Relaxed structures from a DFT study of the etch step (*O)3Si(CH3) + H2O(g) → (*O)3Si(OH) + CH4(g) (H2O replacing CH3) on α-cristobalite SiO2(101) with 4.9 Si-CH3 per nm²

They can include metastable forms, forms that only their symmetry keeps from distorting, and reference structures, such as a clean host or a free molecule. Many lattices were held, and may come from another functional. Learned potentials proposed many of the starting structures, and made any amorphous part.

A slab (7 C, 30 H, 57 O and 32 Si atoms), relaxed in r2SCAN+rVV10 with the first 40 atoms held:
126
Lattice="12.8567 0 0 -2.0524 12.6918 0 0 0 25" pbc="T T F"
H 7.08 2.814 6
H 3.353 5.987 6
H -0.375 9.16 6
H 8.755 12.333 6
H 1.73 0.184 6.474
H 10.859 3.357 6.474
H 7.132 6.53 6.474
H 3.405 9.703 6.474
O 5.86 1.102 7.332
O 2.133 4.275 7.332
O 11.262 7.448 7.332
O 7.535 10.621 7.332
Si 6.589 2.542 7.355
Si 2.862 5.715 7.355
Si -0.866 8.888 7.355
Si 8.264 12.061 7.355
Si 2.254 0.295 7.843
O 9.267 0.518 7.774
Si 11.383 3.467 7.843
O 5.539 3.691 7.774
Si 7.656 6.64 7.843
O 1.812 6.864 7.774
Si 3.929 9.813 7.843
O 10.941 10.037 7.774
O 0 2.816 7.898
O 9.129 5.989 7.898
O 5.402 9.162 7.898
O 1.675 12.335 7.898
Si 5.232 0.017 8.345
O 2.383 1.84 8.29
Si 1.505 3.19 8.345
O 11.512 5.013 8.29
Si 10.634 6.363 8.345
O 7.785 8.186 8.29
Si 6.907 9.536 8.345
O 4.058 11.358 8.29
O 7.806 2.577 8.414
O 4.078 5.75 8.414
O 0.351 8.923 8.414
O 9.481 12.096 8.414
Si 9.103 1.72 8.842
Si 5.376 4.894 8.843
Si 1.649 8.065 8.84
Si 10.779 11.24 8.842
O 10.409 2.672 8.868
O 6.683 5.846 8.867
O 2.954 9.019 8.867
O -0.773 12.193 8.867
O 5.268 0.638 9.839
O 1.548 3.805 9.843
O 10.673 6.975 9.844
O 6.965 10.152 9.841
O 8.882 1.122 10.324
O 5.16 4.309 10.328
O 1.431 7.453 10.314
O 10.574 10.644 10.325
Si 4.717 0.375 11.331
Si 1.003 3.547 11.34
Si 10.133 6.713 11.342
O 5.646 8.457 11.335
Si 6.406 9.879 11.328
O 0.237 2.126 11.366
O 9.378 5.286 11.375
O 1.909 11.644 11.363
O 3.695 1.55 11.749
O 5.374 11.058 11.722
O 10.993 0.593 11.83
Si 9.529 1.272 11.795
O 7.26 3.778 11.84
Si 5.797 4.464 11.803
O -0.025 4.723 11.751
O 3.539 6.936 11.83
Si 2.078 7.623 11.783
O 9.102 7.887 11.756
Si -1.645 10.807 11.8
O -0.186 10.122 11.862
O 9.67 2.822 12.239
O 5.952 6.014 12.25
O 2.243 9.179 12.182
O -1.492 12.362 12.226
Si 5.024 7.348 12.347
O 5.937 0.407 12.399
Si 12.481 0.994 12.353
O 2.207 3.576 12.424
Si 8.751 4.16 12.361
O 11.341 6.749 12.422
O 7.595 9.906 12.431
Si 1.317 10.504 12.358
O 8.562 0.5 12.838
O 4.822 3.714 12.846
O 1.101 6.893 12.84
O 10.217 10.07 12.838
Si 5.195 12.251 12.8
Si 3.529 2.732 12.856
Si -0.19 5.909 12.852
Si 8.935 9.077 12.851
C 12.397 1.563 14.106
C 8.686 4.729 14.115
C 4.954 7.989 14.074
H 4.298 8.866 14.115
C 1.321 11.032 14.119
H 11.546 2.237 14.234
H 7.835 5.402 14.252
O 4.913 11.676 14.297
H 0.628 11.862 14.275
H 0.439 2.098 14.421
H 9.588 5.265 14.42
H 5.938 8.288 14.443
H 2.317 11.344 14.447
C 3.367 2.072 14.565
C -0.352 5.257 14.565
C 8.79 8.43 14.569
H 2.522 1.389 14.666
H 11.701 4.524 14.656
H 8.014 7.669 14.665
H 5.654 11.259 14.743
H 12.254 0.709 14.776
H 4.274 1.525 14.838
H 8.55 3.876 14.786
H 4.552 7.231 14.752
H 0.999 10.201 14.754
H 0.582 4.771 14.863
H 9.74 7.977 14.867
H 3.235 2.887 15.283
H -0.547 6.069 15.272
H 8.571 9.238 15.273

A slab (7 C, 30 H, 57 O and 32 Si atoms), relaxed in r2SCAN+rVV10 with the first 40 atoms held:
126
Lattice="12.8567 0 0 -2.0524 12.6918 0 0 0 25" pbc="T T F"
H 7.08 2.814 6
H 3.353 5.987 6
H -0.375 9.16 6
H 8.755 12.333 6
H 1.73 0.184 6.474
H 10.859 3.357 6.474
H 7.132 6.53 6.474
H 3.405 9.703 6.474
O 5.86 1.102 7.332
O 2.133 4.275 7.332
O 11.262 7.448 7.332
O 7.535 10.621 7.332
Si 6.589 2.542 7.355
Si 2.862 5.715 7.355
Si -0.866 8.888 7.355
Si 8.264 12.061 7.355
Si 2.254 0.295 7.843
O 9.267 0.518 7.774
Si 11.383 3.467 7.843
O 5.539 3.691 7.774
Si 7.656 6.64 7.843
O 1.812 6.864 7.774
Si 3.929 9.813 7.843
O 10.941 10.037 7.774
O 0 2.816 7.898
O 9.129 5.989 7.898
O 5.402 9.162 7.898
O 1.675 12.335 7.898
Si 5.232 0.017 8.345
O 2.383 1.84 8.29
Si 1.505 3.19 8.345
O 11.512 5.013 8.29
Si 10.634 6.363 8.345
O 7.785 8.186 8.29
Si 6.907 9.536 8.345
O 4.058 11.358 8.29
O 7.806 2.577 8.414
O 4.078 5.75 8.414
O 0.351 8.923 8.414
O 9.481 12.096 8.414
Si 9.102 1.72 8.842
Si 5.376 4.894 8.842
Si 1.648 8.065 8.84
Si 10.779 11.24 8.843
O 10.409 2.672 8.868
O 6.683 5.846 8.867
O 2.954 9.018 8.867
O -0.773 12.193 8.867
O 5.268 0.639 9.838
O 1.547 3.804 9.843
O 10.673 6.974 9.845
O 6.967 10.154 9.84
O 8.881 1.122 10.324
O 5.159 4.307 10.327
O 1.43 7.453 10.314
O 10.576 10.645 10.326
Si 4.721 0.366 11.331
Si 1.007 3.537 11.341
Si 10.138 6.702 11.343
O 5.658 8.442 11.323
Si 6.41 9.869 11.326
O 0.249 2.112 11.363
O 9.392 5.271 11.37
O 1.921 11.631 11.355
O 5.372 11.04 11.728
O 10.997 0.589 11.822
Si 9.531 1.262 11.795
O 3.695 1.533 11.761
O 7.265 3.773 11.828
Si 5.801 4.456 11.8
O -0.026 4.705 11.76
O 3.543 6.93 11.819
Si 2.081 7.615 11.782
O 9.1 7.868 11.763
Si -1.643 10.8 11.802
O -0.182 10.118 11.859
O 9.667 2.81 12.248
O 2.244 9.169 12.19
O -1.495 12.351 12.24
O 5.953 6.005 12.252
Si 5.028 7.341 12.339
O 5.945 0.399 12.395
Si 12.483 0.987 12.353
O 2.214 3.568 12.421
Si 8.754 4.153 12.359
O 11.348 6.742 12.419
O 7.601 9.896 12.428
Si 1.323 10.498 12.355
O 8.569 0.48 12.836
O 4.831 3.699 12.842
O 1.11 6.876 12.837
O 10.224 10.051 12.835
Si 5.198 12.238 12.801
Si 3.535 2.723 12.859
Si -0.186 5.899 12.854
Si 8.938 9.064 12.852
C 12.386 1.572 14.099
C 8.674 4.734 14.107
C 4.952 7.995 14.06
H 4.318 8.887 14.089
C 1.328 11.04 14.112
H 11.583 2.308 14.193
H 7.839 5.432 14.22
O 4.912 11.672 14.301
H 0.666 11.898 14.252
H 0.454 2.042 14.441
H 9.583 5.247 14.425
H 5.938 8.272 14.439
H 2.332 11.318 14.446
C 3.375 2.078 14.574
C -0.348 5.259 14.572
C 8.79 8.424 14.573
H 2.53 1.397 14.687
H 11.681 4.556 14.682
H 4.523 7.252 14.739
H 8.007 7.67 14.673
H 12.157 0.738 14.768
H 4.283 1.534 14.849
H 8.499 3.892 14.782
H 0.968 10.23 14.754
H 5.652 11.259 14.752
H 0.572 4.742 14.86
H 9.736 7.963 14.871
H 3.248 2.901 15.284
H -0.503 6.082 15.276
H 8.579 9.235 15.276

A slab (7 C, 30 H, 57 O and 32 Si atoms), relaxed in r2SCAN+rVV10 with the first 40 atoms held:
126
Lattice="12.8567 0 0 -2.0524 12.6918 0 0 0 25" pbc="T T F"
H 7.08 2.814 6
H 3.353 5.987 6
H -0.375 9.16 6
H 8.755 12.333 6
H 1.73 0.184 6.474
H 10.859 3.357 6.474
H 7.132 6.53 6.474
H 3.405 9.703 6.474
O 5.86 1.102 7.332
O 2.133 4.275 7.332
O 11.262 7.448 7.332
O 7.535 10.621 7.332
Si 6.589 2.542 7.355
Si 2.862 5.715 7.355
Si -0.866 8.888 7.355
Si 8.264 12.061 7.355
Si 2.254 0.294 7.843
O 9.266 0.518 7.774
Si 11.383 3.467 7.843
O 5.539 3.691 7.774
Si 7.656 6.64 7.843
O 1.812 6.864 7.774
Si 3.929 9.813 7.843
O 10.942 10.037 7.774
O 0 2.816 7.898
O 9.129 5.989 7.898
O 5.402 9.162 7.898
O 1.675 12.335 7.898
Si 5.232 0.017 8.345
O 2.383 1.84 8.29
Si 1.505 3.19 8.345
O 11.512 5.013 8.29
Si 10.634 6.363 8.345
O 7.785 8.186 8.29
Si 6.907 9.536 8.345
O 4.058 11.358 8.29
O 7.806 2.577 8.414
O 4.078 5.75 8.414
O 0.351 8.923 8.414
O 9.48 12.096 8.414
Si 9.102 1.72 8.843
Si 5.376 4.894 8.843
Si 1.648 8.065 8.84
Si 10.779 11.24 8.843
O 10.409 2.671 8.869
O 6.682 5.846 8.867
O 2.955 9.018 8.868
O -0.773 12.194 8.867
O 5.27 0.64 9.838
O 1.547 3.807 9.842
O 10.674 6.976 9.844
O 6.967 10.154 9.84
O 8.882 1.121 10.325
O 5.158 4.308 10.327
O 1.428 7.452 10.313
O 10.578 10.645 10.327
Si 4.722 0.374 11.332
Si 1.009 3.547 11.341
Si 10.141 6.712 11.344
O 5.655 8.453 11.334
Si 6.411 9.878 11.328
O 0.249 2.123 11.368
O 9.393 5.282 11.38
O 1.915 11.642 11.359
O 5.375 11.052 11.725
O 10.999 0.593 11.824
Si 9.533 1.268 11.794
O 3.699 1.546 11.756
O 7.266 3.779 11.826
Si 5.803 4.462 11.799
O -0.021 4.718 11.76
O 3.545 6.933 11.813
Si 2.084 7.621 11.778
O 9.105 7.881 11.761
Si -1.641 10.806 11.802
O -0.18 10.122 11.862
O 9.671 2.816 12.243
O 5.956 6.012 12.248
O 2.249 9.177 12.176
O -1.489 12.359 12.232
Si 5.027 7.345 12.341
O 5.944 0.405 12.397
Si 12.486 0.993 12.353
O 2.218 3.58 12.418
Si 8.755 4.157 12.36
O 11.352 6.755 12.418
O 7.603 9.907 12.428
Si 1.325 10.503 12.355
O 8.57 0.492 12.839
O 4.833 3.709 12.845
O 1.113 6.889 12.839
O 10.224 10.064 12.838
Si 5.2 12.247 12.802
Si 3.537 2.733 12.857
Si -0.183 5.911 12.854
Si 8.939 9.074 12.853
C 12.392 1.567 14.103
C 8.669 4.723 14.112
C 4.94 7.98 14.069
H 4.294 8.864 14.108
C 1.338 11.029 14.116
H 11.567 2.276 14.212
H 7.857 5.447 14.223
O 4.919 11.678 14.301
H 0.659 11.87 14.275
H 0.449 2.063 14.437
H 2.34 11.323 14.443
H 9.591 5.198 14.451
H 5.922 8.266 14.452
C 3.369 2.086 14.57
C -0.35 5.275 14.573
C 8.791 8.434 14.572
H 2.534 1.391 14.671
H 11.706 4.539 14.67
H 4.523 7.222 14.738
H 8.005 7.685 14.676
H 12.198 0.721 14.77
H 8.455 3.877 14.772
H 1.004 10.202 14.75
H 5.669 11.298 14.764
H 4.282 1.558 14.858
H 0.585 4.796 14.879
H 9.736 7.968 14.868
H 3.216 2.907 15.278
H -0.551 6.094 15.269
H 8.588 9.247 15.275

A slab (7 C, 30 H, 57 O and 32 Si atoms), relaxed in r2SCAN+rVV10 with the first 40 atoms held:
126
Lattice="12.8567 0 0 -2.0524 12.6918 0 0 0 25" pbc="T T F"
H 7.08 2.814 6
H 3.353 5.987 6
H -0.375 9.16 6
H 8.755 12.333 6
H 1.73 0.184 6.474
H 10.859 3.357 6.474
H 7.132 6.53 6.474
H 3.405 9.703 6.474
O 5.86 1.102 7.332
O 2.133 4.275 7.332
O 11.262 7.448 7.332
O 7.535 10.621 7.332
Si 6.589 2.542 7.355
Si 2.862 5.715 7.355
Si -0.866 8.888 7.355
Si 8.264 12.061 7.355
Si 2.254 0.295 7.843
O 9.267 0.518 7.774
Si 11.383 3.467 7.843
O 5.539 3.691 7.774
Si 7.656 6.64 7.843
O 1.812 6.864 7.774
Si 3.929 9.813 7.843
O 10.941 10.037 7.774
O 0 2.816 7.898
O 9.129 5.989 7.898
O 5.402 9.162 7.898
O 1.675 12.335 7.898
Si 5.232 0.017 8.345
O 2.383 1.84 8.29
Si 1.505 3.19 8.345
O 11.512 5.013 8.29
Si 10.634 6.363 8.345
O 7.785 8.186 8.29
Si 6.907 9.536 8.345
O 4.058 11.358 8.29
O 7.806 2.577 8.414
O 4.078 5.75 8.414
O 0.351 8.923 8.414
O 9.481 12.096 8.414
Si 9.102 1.72 8.842
Si 5.376 4.894 8.842
Si 1.648 8.065 8.84
Si 10.78 11.24 8.842
O 10.409 2.672 8.868
O 6.683 5.846 8.867
O 2.954 9.018 8.867
O -0.773 12.193 8.867
O 5.266 0.637 9.839
O 1.546 3.805 9.843
O 10.673 6.973 9.845
O 6.967 10.154 9.84
O 8.882 1.121 10.324
O 5.158 4.308 10.327
O 1.428 7.452 10.313
O 10.576 10.645 10.326
Si 4.715 0.372 11.332
Si 1.001 3.543 11.34
Si 10.133 6.709 11.342
O 5.646 8.45 11.321
Si 6.405 9.874 11.325
O 0.238 2.12 11.364
O 9.382 5.28 11.377
O 1.909 11.64 11.361
O 5.37 11.049 11.722
O 10.991 0.591 11.833
Si 9.527 1.267 11.797
O 3.692 1.545 11.752
O 7.258 3.776 11.837
Si 5.796 4.462 11.802
O -0.029 4.716 11.755
O 3.537 6.933 11.822
Si 2.076 7.62 11.781
O 9.1 7.88 11.757
Si -1.648 10.805 11.803
O -0.188 10.121 11.866
O 9.665 2.815 12.245
O 5.951 6.012 12.25
O 2.24 9.176 12.182
O -1.495 12.359 12.233
Si 5.022 7.346 12.337
O 5.937 0.404 12.398
Si 12.48 0.992 12.355
O 2.206 3.573 12.423
Si 8.749 4.156 12.363
O 11.342 6.748 12.42
O 7.591 9.897 12.432
Si 1.317 10.502 12.358
O 8.56 0.49 12.836
O 4.821 3.711 12.844
O 1.102 6.886 12.838
O 10.213 10.065 12.836
Si 5.192 12.243 12.8
Si 3.528 2.729 12.856
Si -0.191 5.906 12.852
Si 8.932 9.07 12.852
C 12.397 1.57 14.104
C 8.675 4.728 14.115
C 4.948 8 14.059
H 4.273 8.861 14.097
C 1.328 11.033 14.118
H 11.545 2.244 14.228
H 7.821 5.398 14.247
O 4.906 11.67 14.297
H 0.65 11.875 14.272
H 0.438 2.109 14.415
H 9.573 5.267 14.423
H 5.928 8.325 14.417
H 2.329 11.328 14.445
C 3.368 2.078 14.568
C -0.357 5.262 14.568
C 8.79 8.423 14.57
H 2.521 1.398 14.677
H 11.692 4.535 14.665
H 4.571 7.24 14.748
H 8.01 7.667 14.67
H 5.631 11.208 14.726
H 12.256 0.722 14.78
H 4.275 1.531 14.842
H 8.538 3.876 14.787
H 0.992 10.209 14.754
H 0.574 4.772 14.868
H 9.739 7.965 14.863
H 3.241 2.898 15.281
H -0.546 6.08 15.27
H 8.58 9.232 15.275
